Relaxed surfaces of CsK2Sn2Pd4 (Fmm2)

Miller indices refer to the conventional cell with roughly a = 4.6 Å, b = 33.9 Å, c = 8.1 Å. A slab's termination, or an adsorbate's site, needn't be the most stable one. Unless it was free, the lattice is the bulk crystal's, which may come from another functional.

A (010) slab (2 Cs, 4 K, 8 Pd and 4 Sn atoms, net moment 0.4 μB), relaxed in r2SCAN+rVV10 with the first 16 atoms held:
18
Lattice="4.6426 0 0 -0.1058 7.9792 0 0 0 33.6405" pbc="T T F"
K 2.889 0.997 12.734
K 0.515 4.986 12.734
Pd 0.547 2.328 15.067
Pd 2.816 6.318 15.067
Sn 2.842 3.663 15.323
Sn 0.468 7.653 15.323
Pd 2.901 0.99 15.978
Pd 0.526 4.98 15.978
Pd 4.035 2.985 17.662
Pd 1.661 6.975 17.662
Sn 1.708 1.669 18.317
Sn 3.976 5.658 18.317
Pd 4.056 0.334 18.573
Pd 1.682 4.323 18.573
K 4.024 2.992 20.907
K 1.649 6.981 20.907
Cs 0.512 7.644 8.43
Cs 1.766 1.662 25.211

A (130) slab (5 Cs, 10 K, 20 Pd and 10 Sn atoms, net moment 0.8 μB), relaxed in r2SCAN+rVV10 with the first 18 atoms held:
45
Lattice="8.0717 0 0 0 18.5826 0 0 0 27.9336" pbc="T T F"
Pd 6.068 7.948 12.147
Sn 0.66 8.557 12.39
K 6.055 2.52 12.453
Pd 3.361 8.794 12.485
Cs 4.633 16.032 12.901
Pd 3.361 4.688 13.317
K 6.055 10.962 13.349
Sn 0.66 4.925 13.412
Pd 6.068 5.534 13.655
Pd 2.032 7.098 14.279
Sn 4.696 7.707 14.521
K 2.019 1.67 14.584
Pd 7.397 7.944 14.616
Cs 0.597 15.182 15.033
Pd 7.397 3.838 15.449
Sn 4.696 4.075 15.544
K 2.019 10.112 15.481
Pd 2.032 4.684 15.786
Cs 4.583 18.4 7.119
K 5.996 4.544 7.862
Pd 3.401 6.678 9.193
Sn 0.635 6.907 9.201
Pd 6.084 7.129 9.396
K 1.966 3.541 10.103
Pd 2.065 8.911 10.088
Sn 4.682 9.218 10.141
Cs 0.543 17.202 10.084
Pd 7.446 9.364 10.235
K 1.807 11.867 10.785
Pd 7.424 5.51 11.177
Sn 4.711 5.72 11.256
Pd 2.009 6.381 11.557
Pd 6.038 6.25 16.376
Sn 0.671 6.916 16.674
Pd 3.382 7.139 16.762
K 5.895 0.8 17.042
Pd 3.421 3.303 17.716
K 5.998 9.109 17.747
Sn 0.657 3.423 17.796
Pd 6.114 3.749 17.853
Cs 4.547 13.921 18.258
Pd 2.029 5.528 18.548
Sn 4.655 5.744 18.736
Pd 7.421 5.998 18.748
K 1.938 8.195 19.975

A (010) slab (2 Cs, 4 K, 8 Pd and 4 Sn atoms, net moment 0.4 μB), relaxed in r2SCAN+rVV10:
18
Lattice="4.5894 0 0 0 8.0717 0 0 0 33.6405" pbc="T T F"
Cs 0 0.917 8.451
K 0 6.018 12.712
K 2.295 1.982 12.776
Pd 0 3.317 15.078
Pd 2.295 7.363 15.054
Sn 0 0.614 15.336
Sn 2.295 4.654 15.296
Pd 2.295 1.983 16
Pd 0 6.017 15.959
Pd 2.295 6.019 17.64
Pd 0 1.981 17.682
Sn 2.295 0.618 18.345
Sn 0 4.65 18.304
Pd 2.295 3.327 18.587
Pd 0 7.353 18.563
K 0 1.982 20.929
K 2.295 6.018 20.864
Cs 0 4.952 25.189

A (010) slab (1 Cs, 2 K, 4 Pd and 2 Sn atoms, net moment 0.1 μB), relaxed in r2SCAN+rVV10 with the first 4 atoms held:
9
Lattice="4.5894 0 0 -2.2947 4.0359 0 0 0 29.0968" pbc="T T F"
Pd 0 2.032 13.118
Sn 2.295 0.66 13.774
Pd 2.295 3.361 14.03
K 0 2.019 16.363
K 2.295 2.011 8.247
Pd 0 3.355 10.505
Sn 0 0.65 10.784
Pd 2.295 2.022 11.44
Cs 2.295 0.984 20.907

A (120) slab (5 Cs, 10 K, 20 Pd and 10 Sn atoms, net moment 2.3 μB), relaxed in r2SCAN+rVV10 with the first 17 atoms held:
45
Lattice="8.0717 0 0 4.0359 17.8602 0 0 0 27.3508" pbc="T T F"
Pd 6.068 8.564 11.674
Sn 8.732 9.198 11.842
Pd 3.361 9.445 11.908
K 6.055 11.7 12.508
K 6.055 3.212 12.625
Pd 3.361 5.467 13.225
Sn 8.732 5.714 13.291
Pd 6.068 6.348 13.459
Cs 8.669 16.091 13.675
Pd 2.032 7.975 13.892
Sn 4.696 8.608 14.06
Pd 7.397 8.855 14.126
K 10.091 11.111 14.726
K 2.019 2.622 14.843
Pd 7.397 4.877 15.443
Sn 4.696 5.125 15.508
Pd 2.032 5.758 15.677
K 5.887 4.715 7.76
Cs 8.759 17.592 8.011
Pd 3.402 6.965 8.895
Sn 8.707 7.173 8.878
Pd 6.09 7.424 9.046
Pd 10.128 9.279 9.516
Sn 4.677 9.584 9.529
Pd 7.441 9.75 9.61
K 9.871 12.292 9.882
K 1.948 3.92 10.18
Cs 4.745 16.588 10.929
Pd 7.422 6.021 11.002
Sn 4.711 6.241 11.054
Pd 2.009 6.936 11.275
Pd 6.045 7.386 16.076
Sn 8.747 8.081 16.297
Pd 3.387 8.301 16.349
Cs 4.747 15.6 16.423
K 5.984 10.402 17.17
K 5.836 2.029 17.467
Pd 3.405 4.572 17.741
Sn 8.713 4.738 17.821
Pd 6.092 5.042 17.835
Pd 2.054 6.898 18.305
Sn 4.672 7.149 18.472
Pd 7.438 7.357 18.456
Cs 8.762 14.591 19.339
K 9.922 9.606 19.59

A (120) slab (5 Cs, 10 K, 20 Pd and 10 Sn atoms, net moment 0.7 μB), relaxed in r2SCAN+rVV10 with the first 18 atoms held:
45
Lattice="8.0717 0 0 4.0359 17.8602 0 0 0 28.5184" pbc="T T F"
Pd 7.397 6.057 12.175
Sn 4.696 6.304 12.241
Pd 2.032 6.937 12.409
Cs 4.633 16.681 12.625
Pd 6.068 8.564 12.842
Sn 8.732 9.198 13.01
Pd 3.361 9.445 13.076
K 6.055 11.7 13.675
K 6.055 3.212 13.793
Pd 3.361 5.467 14.392
Sn 8.732 5.714 14.458
Pd 6.068 6.348 14.627
Cs 8.669 16.091 14.843
Pd 2.032 7.975 15.059
Sn 4.696 8.608 15.228
Pd 7.397 8.855 15.293
K 10.091 11.111 15.893
K 2.019 2.622 16.01
Cs 3.394 8.616 7.404
K 6.034 4.466 9.272
Cs 8.671 17.434 9.433
Pd 3.289 6.594 10.006
Sn 8.6 7.127 10.009
Pd 5.905 7.438 10.155
Pd 2.219 9.101 10.626
Pd 7.56 9.606 10.707
Sn 4.813 9.762 10.782
K 9.916 12.172 11.148
K 1.947 3.878 11.403
Pd 7.42 4.795 16.562
Sn 4.705 5.017 16.639
Pd 1.994 5.801 16.815
Pd 6.026 7.328 17.223
Sn 8.739 8.113 17.464
Pd 3.379 8.315 17.519
Cs 4.787 15.429 18.167
K 5.979 10.36 18.256
K 5.877 2.014 18.569
Pd 3.394 4.595 18.868
Sn 8.716 4.736 18.961
Pd 6.104 5.032 18.959
Pd 2.027 6.907 19.465
Sn 4.649 7.116 19.621
Pd 7.409 7.368 19.603
K 9.988 9.679 20.64

A (031) slab (4 Cs, 8 K, 16 Pd and 8 Sn atoms, net moment 1.1 μB), relaxed in r2SCAN+rVV10 with the first 19 atoms held:
36
Lattice="4.5894 0 0 0 21.0836 0 0 0 31.8512" pbc="T T F"
Sn 0 20.258 12.734
Pd 0 16.831 13.507
K 2.295 14.15 13.749
Pd 2.295 20.51 14.233
Sn 2.295 17.807 14.453
Pd 0 0.935 14.798
Cs 0 9.613 15.194
Pd 0 19.131 15.2
K 0 4.393 15.664
Sn 2.295 1.492 16.038
Pd 2.295 19.148 16.811
K 0 16.468 17.053
Pd 0 1.744 17.537
Sn 0 20.125 17.757
Pd 2.295 3.253 18.102
Pd 2.295 0.365 18.504
Cs 2.295 11.931 18.498
K 2.295 6.71 18.968
Sn 0 3.81 19.342
Cs 0 4.073 7.505
Pd 0 16.631 8.83
K 0 20.625 8.921
Sn 2.295 17.952 9.411
Pd 2.295 15.302 9.762
Pd 0 18.255 11.026
Cs 2.295 7.12 11.238
Sn 0 15.42 11.202
Pd 2.295 19.774 11.448
Pd 2.295 16.892 11.978
K 2.295 2.065 12.304
Pd 0 0.243 20.132
K 2.295 18.754 20.324
Pd 2.295 3.879 20.76
Sn 2.295 1.257 21.102
Pd 0 2.549 21.649
K 0 0.114 23.651

A (031) slab (6 Cs, 12 K, 24 Pd and 12 Sn atoms, net moment 0.9 μB), relaxed in r2SCAN+rVV10 with the first 19 atoms held:
54
Lattice="4.5894 0 0 0 21.0836 0 0 0 38.4593" pbc="T T F"
Sn 2.295 1.492 16.038
Pd 2.295 19.148 16.811
K 0 16.468 17.053
Pd 0 1.744 17.537
Sn 0 20.125 17.757
Pd 2.295 3.253 18.102
Pd 2.295 0.365 18.504
Cs 2.295 11.931 18.498
K 2.295 6.71 18.968
Sn 0 3.81 19.342
Pd 0 0.383 20.115
K 2.295 18.785 20.357
Pd 2.295 4.061 20.841
Sn 2.295 1.359 21.061
Pd 0 5.57 21.406
Pd 0 2.683 21.808
Cs 0 14.249 21.802
K 0 9.028 22.272
Sn 2.295 6.128 22.646
Cs 0 3.767 7.13
K 0 20.469 8.924
Pd 0 16.553 8.963
Sn 2.295 17.852 9.523
Pd 2.295 15.208 9.912
Cs 2.295 6.782 10.917
Pd 0 18.197 11.173
Sn 0 15.368 11.342
Pd 2.295 19.739 11.477
Pd 2.295 16.834 12.106
K 2.295 2.068 12.265
Sn 0 20.329 12.724
Pd 0 16.737 13.684
K 2.295 14.055 13.756
Pd 2.295 20.536 14.22
Sn 2.295 17.825 14.514
Pd 0 0.976 14.784
Cs 0 9.374 14.869
Pd 0 19.171 15.19
K 0 4.397 15.646
Pd 2.295 2.644 23.427
K 0 21.027 23.583
Pd 0 6.294 24.184
Sn 0 3.574 24.379
Pd 2.295 7.873 24.627
Pd 2.295 4.955 25.097
K 2.295 11.309 25.707
Cs 2.295 16.921 25.839
Sn 0 8.448 25.894
Pd 0 4.8 26.732
K 2.295 2.22 26.916
Pd 2.295 8.452 27.292
Sn 2.295 5.833 27.684
Pd 0 7.134 28.178
K 0 4.739 30.235

A (173) slab (5 Cs, 10 K, 20 Pd and 10 Sn atoms, net moment 0.9 μB), relaxed in r2SCAN+rVV10 with the first 18 atoms held:
45
Lattice="7.9799 0 0 -2.1027 19.0767 0 0 0 26.22" pbc="T T F"
K 7.083 0.898 11.399
Cs 6.302 14.904 11.504
K 5.042 9.776 11.73
Pd 1.761 3.011 12.39
Sn 4.416 3.246 12.491
Pd 1.089 5.847 12.458
Sn 6.396 6.45 12.716
Pd 7.09 3.829 12.791
Pd 3.741 6.677 12.833
K 1.021 18.986 13.499
Cs 2.343 13.915 13.604
K 1.083 8.787 13.83
Pd 5.782 2.022 14.49
Sn 0.457 2.258 14.591
Pd 5.11 4.858 14.558
Sn 2.436 5.461 14.816
Pd 3.13 2.841 14.891
Pd -0.218 5.689 14.933
Sn 4.533 5.188 8.298
Pd 3.704 7.736 8.252
Pd 0.908 7.965 8.322
Cs 2.318 16.2 8.389
Pd 1.892 5.51 8.459
Pd 7.105 5.84 8.646
Sn 6.297 8.387 8.59
K 3.035 2.074 9.085
K 1.254 10.765 9.324
Pd 5.785 3.966 10.318
Sn 0.447 4.251 10.345
Pd 5.1 6.821 10.459
Sn 2.368 7.418 10.54
Pd 3.15 4.786 10.781
Pd -0.271 7.77 10.826
K 5.041 18.1 15.797
K 5.16 7.79 15.881
Pd 1.83 1.12 16.594
Pd 1.112 3.909 16.595
Cs 6.223 12.699 16.809
Sn 4.443 1.678 16.896
Pd 7.096 1.974 16.954
Pd 3.858 4.406 17.041
Sn 6.475 4.526 16.981
K 1 17.43 17.627
Cs 1.423 6.92 18.27
K 1.687 2.491 19.344

A (113) slab (5 Cs, 10 K, 20 Pd and 10 Sn atoms), relaxed in r2SCAN+rVV10 with the first 18 atoms held:
45
Lattice="7.9799 0 0 1.9796 17.2994 0 0 0 26.6885" pbc="T T F"
K 3.124 3.872 11.322
Pd 5.782 6.2 11.476
Sn 8.437 6.456 11.484
Pd 3.13 7.108 11.551
Pd 1.151 8.71 12.822
Sn 6.457 9.366 12.843
Pd 3.802 9.62 12.869
K 9.124 11.948 13.028
Cs 6.425 16.486 13.267
K 7.145 3.716 13.638
Pd 1.823 6.044 13.791
Sn 4.478 6.3 13.8
Pd 7.151 6.953 13.867
Pd 5.172 8.555 15.138
Sn 2.498 9.21 15.159
Pd 7.823 9.465 15.185
K 5.165 11.793 15.344
Cs 2.466 16.331 15.583
Cs 2.316 7.183 5.857
K 9.295 11.862 7.994
Pd 3.848 9.257 8.247
Sn 6.505 9.502 8.21
Pd 1.113 8.801 8.381
K 7.097 4.087 8.939
Sn 4.423 6.655 9.13
Pd 1.79 6.321 9.21
Pd 7.103 7.154 9.243
Cs 2.415 16.587 9.973
Sn 2.484 9.536 10.529
K 5.187 12.055 10.531
Pd 5.202 8.845 10.603
Pd 7.795 9.866 10.594
Pd 5.777 5.846 16.089
Sn 8.425 6.035 16.103
Pd 3.119 6.791 16.063
K 3.226 3.581 16.158
Pd 1.128 8.369 17.34
Sn 6.503 9.174 17.518
Pd 3.878 9.018 17.572
K 9.286 11.598 17.57
Pd 1.837 5.852 18.346
Sn 4.437 6.443 18.397
Pd 7.076 6.761 18.353
K 7.12 3.647 18.549
Cs 1.641 8.194 20.661

A (113) slab (5 Cs, 10 K, 20 Pd and 10 Sn atoms, net moment 0.2 μB), relaxed in r2SCAN+rVV10 with the first 18 atoms held:
45
Lattice="7.9799 0 0 1.9796 17.2994 0 0 0 26.6885" pbc="T T F"
K 3.124 3.872 11.322
Pd 5.782 6.2 11.476
Sn 8.437 6.456 11.484
Pd 3.13 7.108 11.551
Pd 1.151 8.71 12.822
Sn 6.457 9.366 12.843
Pd 3.802 9.62 12.869
K 9.124 11.948 13.028
Cs 6.425 16.486 13.267
K 7.145 3.716 13.638
Pd 1.823 6.044 13.791
Sn 4.478 6.3 13.8
Pd 7.151 6.953 13.867
Pd 5.172 8.555 15.138
Sn 2.498 9.21 15.159
Pd 7.823 9.465 15.185
K 5.165 11.793 15.344
Cs 2.466 16.331 15.583
Cs 2.342 7.2 5.856
K 9.32 11.827 7.952
Pd 3.855 9.273 8.248
Sn 6.514 9.504 8.204
Pd 1.121 8.788 8.388
K 7.101 4.106 8.919
Sn 4.419 6.657 9.13
Pd 1.789 6.305 9.211
Pd 7.102 7.155 9.244
Cs 2.429 16.588 9.892
Sn 2.487 9.539 10.531
K 5.19 12.043 10.506
Pd 5.206 8.842 10.603
Pd 7.798 9.871 10.593
Pd 5.779 5.844 16.089
Sn 8.428 6.033 16.104
Pd 3.123 6.793 16.063
K 3.232 3.587 16.193
Pd 1.13 8.37 17.339
Sn 6.505 9.184 17.52
Pd 3.881 9.02 17.573
K 1.331 11.584 17.586
Pd 1.842 5.856 18.347
Sn 4.443 6.444 18.399
Pd 7.078 6.769 18.351
K 7.144 3.669 18.575
Cs 1.635 8.179 20.668
